Relaxed crystal structures

MgNi6CuN2 (Fm-3m), relaxed in r2SCAN:
{"group": "Fm-3m", "cell": {"a": 7.475}, "sites": [["Mg", "4a", 0, 0, 0], ["Ni", "24d", 0, 0.25, 0.25], ["Cu", "4b", 0.5, 0.5, 0.5], ["N", "8c", 0.25, 0.25, 0.25]]}

CeMgNi3Cu (R3m), relaxed in r2SCAN:
{"group": "R3m", "cell": {"a": 5, "c": 11.998}, "sites": [["Ce", "3a", 0, 0, 0], ["Mg", "3a", 0, 0, 0.25], ["Cu", "3a", 0, 0, 0.6229], ["Ni", "9b", 0.1645, 0.8355, 0.4577]]}

LaMgNi3Cu (R3m), relaxed in r2SCAN:
{"group": "R3m", "cell": {"a": 5.071, "c": 12.182}, "sites": [["La", "3a", 0, 0, 0], ["Mg", "3a", 0, 0, 0.2501], ["Cu", "3a", 0, 0, 0.6223], ["Ni", "9b", 0.1642, 0.8358, 0.4578]]}

MgNbNi2Sb2 (P-4m2), relaxed in r2SCAN:
{"group": "P-4m2", "cell": {"a": 4.223, "c": 6.046}, "sites": [["Mg", "1a", 0, 0, 0], ["Nb", "1c", 0.5, 0.5, 0.5], ["Sb", "1b", 0.5, 0.5, 0], ["Sb", "1d", 0, 0, 0.5], ["Ni", "2g", 0, 0.5, 0.2601]]}

MgNi6CdN2 (Fm-3m), relaxed in r2SCAN:
{"group": "Fm-3m", "cell": {"a": 7.596}, "sites": [["Mg", "4a", 0, 0, 0], ["Ni", "24d", 0, 0.25, 0.25], ["Cd", "4b", 0.5, 0.5, 0.5], ["N", "8c", 0.25, 0.25, 0.25]]}
